Relaxed point defects in Li4Mg2GeSi3Te4S8 (P1)

Each is one defect in a periodic cell, named by the atoms that it adds and removes. Nearby atoms may have rearranged, and its site needn't be the most stable one. Unless it was free, the lattice is the bulk crystal's, which may come from another functional.

Si in place of one Li atom (Ge3Li11Mg6S24Si10Te12, charge +2, atomic moments summing to 0.5 μB), loosely relaxed in r2SCAN:
66
Lattice="-8.3971 -6.4899 0.0004 -2.5108 3.2492 -12.249 3.3282 -12.9833 0.0034" pbc="T T T"
Mg -4.318 -3.378 -12.178
S -5.76 -12.208 -12.059
S -6.843 -2.601 -12.147
S -4.152 -5.789 -12.048
S -2.397 0.65 -12.021
Te -2.634 -12.256 -10.471
Ge -6.932 -12.901 -10.353
S -6.636 -15.284 -10.312
Li -2.696 -9.36 -10.306
S -5.065 -8.898 -10.257
Ge -5.058 -6.68 -10.26
Te -7.586 -5.837 -10.307
Te -1.056 -5.805 -10.339
Si -7.969 -3.156 -10.297
Li -1.053 -2.903 -10.29
Ge -3.489 -0.095 -10.264
S -3.409 -2.327 -10.186
S -6.917 -2.344 -8.476
Si -3.593 -13.051 -8.298
S -1.665 -8.773 -8.139
S -8.427 -8.7 -8.139
Li -4.378 -3.021 -8.095
Te -5.971 -12.305 -8.013
Li 0.692 -9.375 -8.016
Li -6.033 -9.319 -8.023
Si -8.537 -6.589 -8.001
Si -1.766 -6.64 -8.041
Te -2.53 0.713 -7.974
Te -4.189 -5.879 -7.942
S -2.54 -12.49 -6.587
S -7.469 -5.81 -6.386
S -0.767 -5.809 -6.399
Mg -2.672 -9.986 -6.196
Mg -7.773 -3.42 -6.147
Mg -0.999 -3.371 -6.139
S -6.669 -15.502 -5.864
S -3.345 -2.662 -5.92
S -4.936 -9.082 -5.845
S -3.06 -15.713 -4.218
Li -3.03 -13.257 -4.231
Si -6.005 -9.763 -4.18
Si 0.707 -9.796 -4.199
S -1.354 -9.264 -4.212
S -8.053 -9.174 -4.163
Li -1.224 -6.818 -4.204
Li -8.03 -6.732 -4.162
Si -4.335 -3.293 -4.192
Te -5.815 -12.293 -4.09
Te 0.925 -12.33 -4.135
Te -4.058 -5.83 -3.868
Li -3.925 -16.382 -1.974
S -2.194 -12.409 -2.05
Li -2.178 -9.964 -1.995
Te 1.698 -9.067 -1.972
S -0.548 -5.961 -1.971
Li -0.502 -3.506 -1.978
Te -3.294 -2.559 -2.007
Si -6.885 -13.02 -1.894
Si -0.154 -13.004 -1.933
Te -5.03 -9.078 -1.901
S -7.285 -5.89 -1.935
Si -5.301 -6.569 -1.799
S -5.873 -12.313 -0.202
S 0.849 -12.289 -0.234
Mg -3.542 -13.056 -0.076
Mg -0.239 -0.227 -0.047

Si in place of one Mg atom (Ge3Li12Mg5S24Si10Te12, charge +2), loosely relaxed in r2SCAN:
66
Lattice="-8.3971 -6.4899 0.0004 -2.5108 3.2492 -12.249 3.3282 -12.9833 0.0034" pbc="T T T"
S -5.781 -12.332 -12.112
S -2.43 0.97 -12.059
S -4.151 -5.759 -12.01
S -6.934 -15.447 -10.491
Ge -6.965 -13.056 -10.43
S -3.336 -2.155 -10.358
Te -2.715 -12.248 -10.341
Li -2.681 -9.331 -10.255
Ge -5.191 -6.605 -10.265
Te -7.695 -5.863 -10.318
Te -1.03 -5.795 -10.338
Li -7.765 -3.022 -10.283
Li -0.972 -2.791 -10.327
S -5.066 -8.841 -10.238
Ge -3.55 0.047 -10.209
S -6.738 -2.302 -8.166
Si -3.533 -13.162 -8.095
Te -6.005 -12.497 -8.068
Li -6.123 -9.436 -8.07
S -8.493 -8.749 -8.078
S -1.717 -8.733 -8.111
Li -4.322 -2.823 -8.122
Li 0.628 -9.349 -8.012
Si -8.503 -6.624 -8.04
Si -1.806 -6.606 -8.038
Te -4.191 -5.76 -8.013
Te -2.507 0.755 -7.967
S -2.559 -12.335 -6.444
S -7.497 -5.793 -6.407
S -0.831 -5.818 -6.363
Mg -2.728 -9.898 -6.169
Mg -7.696 -3.355 -6.122
Mg -1.053 -3.393 -6.094
S -6.679 -15.551 -5.862
S -5.015 -9.078 -5.908
S -3.377 -2.642 -5.828
Te 0.991 -12.352 -4.175
Si -6.005 -9.804 -4.216
Si 0.685 -9.8 -4.204
S -1.377 -9.282 -4.18
S -8.047 -9.197 -4.163
Li -7.984 -6.777 -4.243
Li -1.397 -6.815 -4.187
S -3.1 -15.651 -4.082
Li -2.932 -13.19 -4.137
Te -5.766 -12.334 -4.146
Te -4.372 -5.887 -4.073
Si -4.405 -3.324 -4.145
Li -4.053 -16.456 -1.969
Si 0.019 -13.141 -2.004
Si -6.867 -13.038 -1.964
Te 1.644 -9.096 -1.964
S -0.512 -5.918 -2.022
Li -0.456 -3.474 -2.026
Te -3.25 -2.68 -1.954
S -1.966 -12.429 -1.88
Li -2.118 -9.963 -1.939
Te -5.009 -9.143 -1.947
Si -5.2 -6.634 -1.79
S -7.381 -6.062 -1.774
S -5.813 -12.366 -0.282
S 1.159 -12.38 -0.247
S -4.205 -5.815 -0.164
Mg -3.492 -13.137 -0.021
Mg -1.856 -6.591 -0.03
Si -0.155 -0.163 -0.021

Si in place of one Mg atom (Ge3Li12Mg5S24Si10Te12, charge +1, atomic moments summing to 0.6 μB), loosely relaxed in r2SCAN:
66
Lattice="-8.3971 -6.4899 0.0004 -2.5108 3.2492 -12.249 3.3282 -12.9833 0.0034" pbc="T T T"
Mg -4.357 -3.383 -12.24
S -5.816 -12.307 -12.144
S -4.187 -5.809 -12.033
S -6.909 -15.442 -10.562
Ge -6.961 -13.077 -10.456
Te -2.717 -12.274 -10.276
Ge -5.211 -6.624 -10.266
Te -7.716 -5.863 -10.28
Te -1.022 -5.78 -10.321
Li -7.752 -2.996 -10.299
Li -1.01 -2.795 -10.296
S -3.374 -2.349 -10.267
Li -2.671 -9.398 -10.244
S -5.064 -8.862 -10.226
Ge -3.471 -0.06 -10.215
Si -3.56 -13.156 -8.079
Te -6.048 -12.531 -8.076
Li -6.125 -9.475 -8.073
S -1.679 -8.751 -8.112
S -8.467 -8.742 -8.062
Li -4.37 -2.852 -8.091
S -6.781 -2.305 -8.136
Li 0.667 -9.431 -8.027
Si -8.528 -6.607 -7.978
Si -1.794 -6.624 -8.036
Te -4.191 -5.81 -8.008
Te -2.521 0.686 -7.825
S -2.607 -12.345 -6.398
S -7.438 -5.806 -6.371
S -0.865 -5.83 -6.335
Mg -2.721 -9.909 -6.181
Mg -7.706 -3.38 -6.105
Mg -1.052 -3.398 -6.114
S -5.01 -9.079 -5.92
S -6.675 -15.527 -5.846
S -3.36 -2.608 -5.831
Te 0.942 -12.355 -4.188
Si -6.003 -9.785 -4.22
Si 0.677 -9.798 -4.207
S -1.385 -9.27 -4.185
S -8.049 -9.194 -4.184
Li -8.027 -6.769 -4.241
Li -1.419 -6.804 -4.154
S -3.076 -15.641 -4.094
Li -2.934 -13.187 -4.112
Te -5.768 -12.319 -4.128
Te -4.307 -5.85 -4.081
Si -4.375 -3.299 -4.145
Li -4.062 -16.38 -1.997
Si 0.022 -13.113 -1.982
Li -2.147 -9.974 -1.959
Te -4.995 -9.102 -1.975
Te 1.628 -9.078 -1.967
S -0.524 -5.904 -2
Li -0.465 -3.438 -2.041
Si -6.88 -13.016 -1.948
S -1.98 -12.426 -1.872
S -7.328 -5.903 -1.881
Te -3.248 -2.658 -1.944
Si -5.195 -6.585 -1.833
S -5.828 -12.348 -0.263
S 1.189 -12.344 -0.271
S -4.188 -5.816 -0.189
Si -0.098 -0.127 -0.147
Mg -3.504 -13.125 -0.009
S 0.166 -2.169 -0.017

Ge in place of one S atom (Ge4Li12Mg6S23Si9Te12, charge -2), relaxed in r2SCAN:
66
Lattice="-8.3971 -6.4899 0.0004 -2.5108 3.2492 -12.249 3.3282 -12.9833 0.0034" pbc="T T T"
Mg -4.323 -3.371 -12.193
Mg -2.661 3.029 -12.215
Ge -5.566 -12.343 -12.099
S -4.147 -5.791 -12.059
S -2.438 0.656 -12.047
Te -3.264 -12.34 -10.638
Ge -6.854 -13.141 -10.274
Li -2.777 -9.464 -10.311
Ge -5.178 -6.543 -10.26
Li -7.86 -2.88 -10.318
S -5.093 -8.769 -10.236
Te -7.664 -5.792 -10.211
Te -0.947 -5.759 -10.234
Li -1.038 -2.801 -10.244
S -3.375 -2.335 -10.244
Ge -3.711 -0.003 -10.246
S -6.906 -15.427 -10.144
Si -3.741 -13.071 -8.207
S -6.802 -2.226 -8.185
Li -6.046 -9.538 -8.094
S -1.746 -8.743 -8.116
Si -1.832 -6.605 -8.059
Li -4.387 -2.811 -8.131
Li 0.635 -9.493 -7.979
S -8.344 -8.735 -8.046
Te -4.213 -5.768 -7.963
Si -8.44 -6.592 -7.92
Te -2.381 0.642 -7.869
Te -6.139 -12.444 -7.829
S -2.517 -12.263 -6.667
S -7.333 -5.803 -6.303
S -0.898 -5.822 -6.337
Mg -2.704 -9.875 -6.166
Mg -7.695 -3.385 -6.188
Mg -0.999 -3.383 -6.146
S -5.001 -9.076 -5.886
S -3.299 -2.562 -5.902
S -6.647 -15.519 -5.82
Li -2.899 -13.18 -4.344
S -3.025 -15.651 -4.2
Si -6.005 -9.813 -4.203
Si 0.733 -9.81 -4.174
S -1.33 -9.235 -4.163
Li -8.037 -6.791 -4.201
Li -1.335 -6.783 -4.158
Si -4.31 -3.276 -4.219
Te 0.905 -12.353 -4.142
Te -5.777 -12.348 -4.127
S -8.06 -9.247 -4.137
Te -4.096 -5.82 -4.107
Li -3.838 -16.605 -2.099
S -2.168 -12.384 -2.068
Li -2.175 -9.961 -1.964
Te -4.942 -9.088 -2.022
Te 1.771 -9.077 -1.959
S -7.231 -6.039 -2.017
S -0.491 -5.995 -1.997
Te -3.242 -2.55 -2.04
Si -6.828 -13.019 -1.899
Si -0.133 -12.988 -1.917
Si -5.171 -6.559 -1.923
Li -0.452 -3.519 -1.898
S -5.846 -12.279 -0.222
S 0.871 -12.314 -0.216
S -4.163 -5.889 -0.227
Mg -3.498 -13.05 -0.015

Ge in place of one Te atom (Ge4Li12Mg6S24Si9Te11, charge -2), loosely relaxed in r2SCAN:
66
Lattice="-8.3971 -6.4899 0.0004 -2.5108 3.2492 -12.249 3.3282 -12.9833 0.0034" pbc="T T T"
Mg -4.366 -3.415 -12.16
S -2.437 0.643 -12.057
S -4.151 -5.826 -12.024
Ge -6.733 -13.05 -10.636
S -6.821 -15.369 -10.291
Te -2.595 -12.291 -10.258
Li -2.673 -9.312 -10.343
S -5.099 -8.937 -10.329
Ge -5.186 -6.695 -10.292
Te -7.669 -5.87 -10.266
Li -7.815 -2.909 -10.295
Li -0.959 -2.935 -10.264
Ge -3.462 -0.132 -10.27
Te -0.948 -5.751 -10.164
S -3.345 -2.371 -10.182
Te -5.912 -12.386 -8.084
Li -6.056 -9.523 -8.096
Li 0.64 -9.168 -8.105
S -1.775 -8.745 -8.068
S -6.727 -2.261 -8.148
Si -3.511 -13.102 -8.031
S -8.428 -8.788 -8.038
Si -8.502 -6.662 -8.004
Si -1.825 -6.601 -8.006
Te -4.28 -5.891 -7.973
Li -4.36 -2.917 -7.987
Te -2.485 0.695 -8.006
S -2.513 -12.314 -6.354
S -7.53 -5.833 -6.346
S -0.887 -5.828 -6.284
Mg -7.759 -3.397 -6.219
Mg -2.751 -9.885 -6.097
Mg -1.056 -3.399 -6.056
S -6.699 -15.524 -5.892
S -5.084 -9.109 -5.837
S -3.326 -2.578 -5.788
S -3.166 -15.685 -4.268
Li -3.089 -13.248 -4.169
Te 0.901 -12.323 -4.173
Si 0.7 -9.8 -4.214
S -1.34 -9.152 -4.181
Te -5.892 -12.339 -4.11
Si -6.089 -9.805 -4.131
Li -8.077 -6.754 -4.142
Li -1.397 -6.706 -4.078
Te -4.173 -5.774 -4.061
S -8.148 -9.224 -4.044
Si -4.408 -3.175 -4.046
S -2.192 -12.168 -2.157
Li -3.872 -16.463 -2.105
Si -0.235 -13.054 -1.984
Li -2.194 -9.826 -1.988
Te -4.998 -9.096 -1.951
Te 1.708 -9.124 -1.968
S -7.249 -5.965 -1.964
Si -6.841 -13.085 -1.874
Si -5.2 -6.546 -1.897
S -0.494 -5.975 -1.875
Ge -3.581 -2.482 -1.867
Li -0.878 -3.522 -1.826
S -2.287 -15.489 -0.65
Mg -3.267 -13.28 -0.276
S 0.826 -12.271 -0.306
S -5.683 -12.552 -0.212
S -4.167 -5.896 -0.189
Mg 3.09 -13.164 0.004

Ge in place of one Te atom (Ge4Li12Mg6S24Si9Te11, charge -1, atomic moments summing to 0.6 μB), loosely relaxed in r2SCAN:
66
Lattice="-8.3971 -6.4899 0.0004 -2.5108 3.2492 -12.249 3.3282 -12.9833 0.0034" pbc="T T T"
Mg -4.381 -3.393 -12.194
S -2.453 0.658 -12.058
S -4.106 -5.796 -12.004
Ge -6.633 -13.119 -10.502
S -6.742 -15.394 -10.289
Te -2.63 -12.277 -10.259
Li -2.697 -9.328 -10.339
S -5.108 -8.895 -10.312
Ge -5.167 -6.653 -10.285
Te -7.657 -5.859 -10.28
Te -0.832 -5.799 -10.28
Li -7.728 -2.95 -10.279
Li -0.988 -2.932 -10.286
Ge -3.489 -0.132 -10.289
S -3.38 -2.364 -10.199
Te -5.856 -12.359 -8.058
Li -6.076 -9.467 -8.084
Li 0.651 -9.316 -8.1
S -8.465 -8.803 -8.057
S -1.737 -8.761 -8.111
Si -1.734 -6.624 -8.066
S -6.692 -2.266 -8.126
Si -3.458 -13.114 -8.003
Si -8.51 -6.675 -8.03
Te -4.159 -5.832 -8.017
Te -2.51 0.666 -8.01
Li -4.305 -2.831 -7.925
S -7.507 -5.867 -6.382
S -0.81 -5.831 -6.352
S -2.482 -12.31 -6.331
Mg -7.753 -3.436 -6.227
Mg -2.739 -9.877 -6.119
Mg -1.048 -3.409 -6.045
S -6.697 -15.576 -5.898
S -5.067 -9.101 -5.845
S -3.308 -2.588 -5.659
S -3.193 -15.7 -4.267
Si 0.685 -9.83 -4.22
S -1.341 -9.151 -4.209
Li -8.065 -6.763 -4.159
Li -3.069 -13.254 -4.142
Te 0.887 -12.358 -4.136
Te -5.869 -12.344 -4.12
Si -6.063 -9.808 -4.135
S -8.122 -9.23 -4.053
Li -1.382 -6.714 -4.146
Te -4.19 -5.789 -4.063
Si -4.456 -3.219 -3.97
Li -4.006 -16.501 -2.163
S -2.202 -12.103 -2.138
Li -2.16 -9.755 -1.989
Te 1.655 -9.125 -1.971
S -7.261 -5.978 -1.968
Si -6.873 -13.08 -1.906
Si -0.284 -13.058 -1.935
Te -4.992 -9.11 -1.937
Si -5.212 -6.568 -1.899
S -0.525 -5.98 -1.931
Li -0.779 -3.54 -1.853
Ge -3.74 -2.513 -1.71
S -2.558 -15.403 -0.64
Mg -3.357 -13.112 -0.26
S 0.813 -12.275 -0.284
S -5.764 -12.483 -0.232
S -4.182 -5.868 -0.208
Mg 3.086 -13.153 -0.005

Ge in place of one Li atom (Ge4Li11Mg6S24Si9Te12, charge +3), loosely relaxed in r2SCAN:
66
Lattice="-8.3971 -6.4899 0.0004 -2.5108 3.2492 -12.249 3.3282 -12.9833 0.0034" pbc="T T T"
S -5.726 -12.247 -12.037
S -4.091 -5.738 -12.03
S -2.394 0.66 -12.003
Te -2.658 -12.264 -10.45
Te -0.962 -5.97 -10.401
Te -7.734 -5.823 -10.36
S -6.64 -15.387 -10.288
Ge -6.823 -12.97 -10.309
Li -2.798 -9.326 -10.31
Ge -5.065 -6.529 -10.251
Ge -7.807 -3.13 -10.308
Li -1.088 -2.973 -10.327
Ge -3.506 -0.096 -10.263
S -5.195 -8.742 -10.245
S -3.434 -2.327 -10.208
S -6.84 -2.313 -8.352
Si -3.552 -13.025 -8.238
S -8.477 -8.692 -8.177
S -1.724 -8.807 -8.134
Si -1.753 -6.679 -8.073
Li -4.332 -2.947 -8.066
Te -5.95 -12.339 -7.969
Li 0.633 -9.409 -7.97
Li -6.079 -9.273 -8.001
Si -8.616 -6.594 -7.971
Te -4.151 -5.812 -7.944
Te -2.595 0.697 -7.94
S -2.505 -12.463 -6.534
S -0.755 -5.815 -6.451
S -7.45 -5.816 -6.436
Mg -4.46 -16.418 -6.083
Mg -2.689 -9.969 -6.146
Mg -1.007 -3.38 -6.145
S -6.684 -15.516 -5.856
S -4.951 -9.067 -5.854
S -3.329 -2.639 -5.891
S -3.051 -15.724 -4.191
Li -3.025 -13.267 -4.205
Si -6.009 -9.774 -4.192
Si 0.697 -9.802 -4.183
S -1.358 -9.254 -4.184
S -8.053 -9.184 -4.181
Li -1.174 -6.821 -4.24
Li -8.039 -6.745 -4.195
Si -4.326 -3.297 -4.176
Te -5.798 -12.298 -4.104
Te 0.908 -12.33 -4.122
Te -4.041 -5.837 -3.913
Li -3.93 -16.406 -1.973
S -2.21 -12.425 -2.03
Li -2.155 -9.976 -1.971
Te 1.698 -9.071 -1.961
S -7.283 -5.905 -1.962
S -0.522 -5.933 -2.022
Li -0.474 -3.489 -1.986
Te -3.29 -2.572 -1.985
Si -6.872 -13.022 -1.915
Si -0.173 -13.024 -1.929
Te -5.026 -9.097 -1.907
Si -5.301 -6.594 -1.873
S -5.878 -12.321 -0.206
S 0.817 -12.307 -0.222
Mg -3.556 -13.068 -0.062
Mg -0.272 -0.234 -0.099
Mg -1.765 -6.578 -0.002
S -4.274 -5.791 -0.043

Ge in place of one Li atom (Ge4Li11Mg6S24Si9Te12, charge +1), loosely relaxed in r2SCAN:
66
Lattice="-8.3971 -6.4899 0.0004 -2.5108 3.2492 -12.249 3.3282 -12.9833 0.0034" pbc="T T T"
S -4.094 -5.814 -12.082
S -5.78 -12.291 -12.029
S -2.444 0.612 -12.005
Te -0.931 -5.868 -10.36
Li -1.095 -2.91 -10.354
S -6.657 -15.356 -10.274
Ge -6.832 -13.062 -10.272
Te -2.755 -12.443 -10.283
Li -2.788 -9.368 -10.317
S -5.167 -8.792 -10.259
Ge -5.152 -6.561 -10.315
Te -7.664 -5.669 -10.32
Ge -7.456 -2.654 -10.302
Ge -3.55 -0.172 -10.276
S -3.495 -2.411 -10.247
S -8.48 -8.678 -8.198
Li -6.108 -9.345 -8.066
S -1.716 -8.763 -8.139
Si -8.561 -6.556 -8.051
Si -1.788 -6.633 -8.094
Te -5.925 -12.324 -7.953
Li 0.66 -9.409 -8.045
Te -4.198 -5.816 -8.02
Li -4.362 -2.914 -7.996
Te -2.582 0.677 -8.001
Si -3.494 -13.085 -7.918
S -6.733 -2.233 -7.767
S -7.533 -5.828 -6.384
S -0.809 -5.789 -6.45
S -2.459 -12.223 -6.334
Mg -1.038 -3.353 -6.194
Mg -2.714 -9.802 -6.118
Mg -4.467 -16.421 -5.897
S -6.741 -15.573 -5.851
S -5.03 -9.05 -5.9
S -3.319 -2.532 -5.843
Te -4.16 -5.836 -4.291
Li -2.973 -13.237 -4.155
Te -5.782 -12.365 -4.159
Si -6.037 -9.835 -4.24
Si 0.644 -9.789 -4.16
S -8.086 -9.259 -4.203
Li -8.122 -6.814 -4.216
Li -1.331 -6.727 -4.233
Si -4.317 -3.301 -4.164
Te 0.859 -12.322 -4.115
S -1.395 -9.176 -4.122
S -3.034 -15.69 -4.031
Si -5.218 -6.617 -2.127
S -7.255 -5.999 -2.055
S -0.491 -5.935 -2.055
Si -6.853 -13.038 -1.957
S -2.18 -12.456 -1.965
Li -2.24 -10.013 -1.974
Te -5.038 -9.126 -2.02
Te 1.713 -9.088 -1.968
Li -0.482 -3.497 -1.981
Te -3.252 -2.614 -1.954
Li -3.902 -16.529 -1.913
Si -0.139 -13.062 -1.904
S -4.105 -5.839 -0.524
S -5.863 -12.317 -0.256
S 0.885 -12.379 -0.204
Mg -1.801 -6.658 -0.108
Mg -0.147 -0.233 -0.054
Mg -3.563 -13.124 -0.032

Ge in place of one Li atom (Ge4Li11Mg6S24Si9Te12, charge +2, atomic moments summing to 0.7 μB), loosely relaxed in r2SCAN:
66
Lattice="-8.3971 -6.4899 0.0004 -2.5108 3.2492 -12.249 3.3282 -12.9833 0.0034" pbc="T T T"
S -5.748 -12.275 -12.06
S -4.105 -5.779 -12.077
S -2.42 0.615 -12.018
Te -0.913 -5.924 -10.367
S -6.609 -15.365 -10.283
Ge -6.784 -13.014 -10.291
Te -2.694 -12.361 -10.321
Li -2.795 -9.354 -10.314
S -5.176 -8.773 -10.253
Ge -5.119 -6.551 -10.304
Te -7.695 -5.756 -10.332
Li -1.103 -2.95 -10.345
Ge -7.6 -2.917 -10.297
Ge -3.523 -0.147 -10.277
S -3.482 -2.381 -10.228
S -8.49 -8.685 -8.199
S -1.712 -8.785 -8.147
Si -1.766 -6.658 -8.086
Si -3.507 -13.038 -8.031
Te -5.924 -12.287 -7.961
Li 0.655 -9.407 -8.014
Li -6.098 -9.291 -8.043
Si -8.597 -6.575 -8.016
Te -4.17 -5.807 -8.009
Li -4.35 -2.929 -8.018
S -6.769 -2.24 -7.982
Te -2.595 0.698 -7.982
S -2.476 -12.306 -6.386
S -7.504 -5.813 -6.415
S -0.802 -5.803 -6.442
Mg -1.029 -3.368 -6.181
Mg -2.695 -9.859 -6.127
Mg -4.464 -16.405 -5.982
S -6.723 -15.553 -5.85
S -4.999 -9.065 -5.884
S -3.327 -2.574 -5.865
Li -2.999 -13.234 -4.15
Si -6.038 -9.818 -4.231
Si 0.653 -9.799 -4.172
S -8.083 -9.237 -4.197
Li -8.112 -6.794 -4.221
Li -1.245 -6.768 -4.235
Si -4.328 -3.294 -4.173
S -3.047 -15.697 -4.1
Te -5.791 -12.344 -4.131
Te 0.872 -12.329 -4.11
S -1.389 -9.203 -4.133
Te -4.09 -5.839 -4.125
S -2.184 -12.436 -1.974
Li -2.225 -9.999 -1.974
Te -5.04 -9.119 -1.992
Te 1.699 -9.081 -1.973
Si -5.266 -6.611 -2.02
S -7.279 -5.972 -2.026
S -0.509 -5.942 -2.041
Li -0.487 -3.5 -1.992
Te -3.264 -2.586 -1.98
Li -3.935 -16.483 -1.947
Si -6.865 -13.035 -1.931
Si -0.146 -13.037 -1.896
S -4.181 -5.794 -0.342
S 0.875 -12.352 -0.192
S -5.871 -12.328 -0.225
Mg -1.793 -6.62 -0.066
Mg -0.187 -0.248 -0.071
Mg -3.56 -13.102 -0.039

Ge in place of one Mg atom (Ge4Li12Mg5S24Si9Te12, charge +2), relaxed in r2SCAN:
66
Lattice="-8.3971 -6.4899 0.0004 -2.5108 3.2492 -12.249 3.3282 -12.9833 0.0034" pbc="T T T"
S -5.775 -12.309 -12.093
S -2.425 0.869 -12.056
S -4.134 -5.778 -12.012
S -6.876 -15.397 -10.421
Ge -6.947 -13.032 -10.401
Te -2.713 -12.274 -10.343
Ge -5.187 -6.608 -10.268
Te -7.685 -5.853 -10.309
Te -1.022 -5.8 -10.336
Li -7.726 -2.998 -10.289
Li -0.975 -2.811 -10.322
S -3.342 -2.196 -10.336
Li -2.708 -9.366 -10.243
S -5.08 -8.844 -10.236
Ge -3.553 0.006 -10.201
S -6.737 -2.296 -8.154
Si -3.525 -13.155 -8.084
Li -6.116 -9.425 -8.061
S -8.483 -8.747 -8.086
S -1.722 -8.736 -8.115
Li -4.33 -2.839 -8.109
Te -5.989 -12.479 -8.042
Li 0.619 -9.357 -8.009
Si -8.505 -6.622 -8.041
Si -1.809 -6.609 -8.043
Te -4.196 -5.765 -8.011
Te -2.512 0.745 -7.969
S -2.542 -12.325 -6.439
S -7.501 -5.796 -6.404
S -0.827 -5.816 -6.375
Mg -2.725 -9.891 -6.161
Mg -7.705 -3.361 -6.124
Mg -1.045 -3.39 -6.103
S -6.685 -15.556 -5.863
S -5.013 -9.074 -5.897
S -3.363 -2.626 -5.838
Li -2.953 -13.195 -4.153
Te 0.973 -12.352 -4.169
Si -6.01 -9.804 -4.211
Si 0.684 -9.802 -4.2
S -1.376 -9.272 -4.173
S -8.054 -9.201 -4.159
Li -7.999 -6.783 -4.246
Li -1.378 -6.811 -4.197
Si -4.392 -3.313 -4.158
S -3.092 -15.654 -4.098
Te -5.773 -12.332 -4.142
Te -4.34 -5.875 -4.101
Li -4.017 -16.429 -1.968
Si -0.029 -13.128 -2.007
Si -6.869 -13.039 -1.962
Te -5.006 -9.137 -1.951
Te 1.658 -9.096 -1.967
S -0.516 -5.932 -2.024
Li -0.495 -3.494 -2.036
S -2.018 -12.425 -1.904
Li -2.138 -9.961 -1.943
Te -3.273 -2.669 -1.943
Si -5.171 -6.625 -1.823
S -7.323 -6.019 -1.847
S -5.828 -12.348 -0.28
S 1.059 -12.356 -0.245
S -4.18 -5.816 -0.189
Mg -3.511 -13.121 -0.021
Mg -1.843 -6.612 -0.028
Ge -0.157 -0.164 -0.02

Ge in place of one Mg atom (Ge4Li12Mg5S24Si9Te12, charge +1, atomic moments summing to 0.7 μB), loosely relaxed in r2SCAN:
66
Lattice="-8.3971 -6.4899 0.0004 -2.5108 3.2492 -12.249 3.3282 -12.9833 0.0034" pbc="T T T"
S -5.798 -12.297 -12.054
S -4.127 -5.812 -12.03
S -2.452 0.773 -11.993
S -6.848 -15.367 -10.337
Ge -6.925 -13.069 -10.342
Te -2.688 -12.304 -10.324
Ge -5.193 -6.62 -10.286
Te -7.678 -5.821 -10.314
Te -1.001 -5.799 -10.326
Li -7.733 -2.93 -10.33
Li -1.006 -2.844 -10.304
S -3.385 -2.318 -10.254
Li -2.747 -9.406 -10.22
S -5.106 -8.854 -10.239
Ge -3.538 -0.094 -10.206
Si -3.519 -13.143 -8.069
Li -6.097 -9.414 -8.058
S -8.457 -8.744 -8.097
S -1.725 -8.745 -8.102
Li -4.381 -2.906 -8.068
S -6.769 -2.288 -8.136
Te -5.951 -12.396 -8.019
Li 0.626 -9.386 -8.034
Si -8.498 -6.618 -8.047
Si -1.807 -6.614 -8.05
Te -4.213 -5.821 -8.016
Te -2.509 0.698 -7.973
S -2.522 -12.317 -6.424
S -7.503 -5.809 -6.392
S -0.81 -5.809 -6.394
Mg -2.717 -9.882 -6.134
Mg -7.721 -3.379 -6.123
Mg -1.03 -3.382 -6.12
S -6.693 -15.56 -5.868
S -5.015 -9.072 -5.888
S -3.326 -2.561 -5.875
Li -3 -13.233 -4.196
Si -6.013 -9.797 -4.198
Si 0.688 -9.796 -4.19
S -1.365 -9.233 -4.154
Li -8.01 -6.791 -4.233
Li -1.319 -6.775 -4.196
Te -4.128 -5.83 -4.151
Si -4.332 -3.292 -4.195
S -3.051 -15.687 -4.142
Te -5.802 -12.33 -4.128
Te 0.932 -12.338 -4.112
S -8.066 -9.221 -4.145
Li -3.922 -16.432 -1.971
Si -0.151 -13.069 -1.951
S -2.175 -12.436 -1.985
Li -2.184 -9.981 -1.954
Te -4.985 -9.1 -1.971
Te 1.708 -9.082 -1.981
S -7.166 -5.932 -2.042
S -0.512 -5.942 -2.001
Li -0.497 -3.494 -1.973
Te -3.288 -2.614 -1.966
Si -6.866 -13.033 -1.932
Si -5.111 -6.566 -1.936
S -5.846 -12.318 -0.251
S 0.825 -12.316 -0.201
S -4.141 -5.827 -0.244
Ge -0.204 -0.133 -0.077
Mg -3.543 -13.122 -0.021
Mg -1.837 -6.645 -0.015

Ge in place of one Si atom (Ge4Li12Mg6S24Si8Te12, charge -2), loosely relaxed in r2SCAN:
66
Lattice="-8.3971 -6.4899 0.0004 -2.5108 3.2492 -12.249 3.3282 -12.9833 0.0034" pbc="T T T"
Mg -2.68 3.075 -12.243
S -5.838 -12.312 -12.072
S -1.588 -9.034 -12.142
S -4.209 -5.841 -12.054
Ge -6.844 -13.122 -10.298
Te -2.538 -12.302 -10.264
Ge -5.249 -6.618 -10.283
Te -0.913 -5.754 -10.257
Li -7.676 -2.844 -10.286
Li -1.056 -2.83 -10.257
S -3.385 -2.368 -10.313
Ge -3.199 -0.029 -10.345
S -6.717 -15.355 -10.222
Li -2.802 -9.497 -10.191
S -5.192 -8.852 -10.216
Te -7.743 -5.791 -10.227
Si -3.427 -13.103 -8.081
S -1.709 -8.751 -8.095
Si -1.787 -6.624 -8.052
Li -4.33 -2.83 -8.147
S -6.713 -2.259 -8.097
Te -5.852 -12.302 -8.044
Li -6.13 -9.402 -8.044
Li 0.686 -9.432 -8.04
S -8.466 -8.691 -8.044
Te -4.191 -5.806 -8.033
Si -8.537 -6.546 -7.899
Te -2.539 0.668 -7.612
S -7.333 -5.784 -6.357
S -0.835 -5.821 -6.359
S -2.561 -12.32 -6.329
Mg -2.714 -9.894 -6.143
Mg -7.713 -3.366 -6.125
Mg -1.035 -3.388 -6.116
S -6.632 -15.379 -5.915
S -5.019 -9.094 -5.888
S -3.34 -2.633 -5.893
Te 0.858 -12.35 -4.584
Si 0.732 -9.831 -4.35
Si -6.031 -9.791 -4.185
S -8.073 -9.184 -4.167
S -1.332 -9.247 -4.211
Li -1.416 -6.814 -4.207
Li -8.079 -6.702 -4.214
Si -4.326 -3.285 -4.152
S -3.06 -15.692 -4.137
Li -3.01 -13.237 -4.081
Te -5.84 -12.327 -4.133
Te -4.165 -5.838 -4.129
Te 1.676 -9.173 -2.056
S -0.567 -6.043 -2.051
Li -0.67 -3.565 -2.096
Li -3.906 -16.481 -1.972
Si -6.916 -13.106 -1.959
Li -2.2 -10.041 -1.998
Te -4.96 -9.095 -1.996
S -7.238 -5.936 -2.007
Te -3.304 -2.61 -1.984
Ge 0.009 -12.837 -1.895
S -2.295 -12.416 -1.94
Si -5.203 -6.556 -1.935
S -5.932 -12.425 -0.246
S -4.176 -5.874 -0.248
S 0.058 -2.557 -0.121
Mg -3.579 -13.139 -0.035
Mg -1.852 -6.658 -0.004
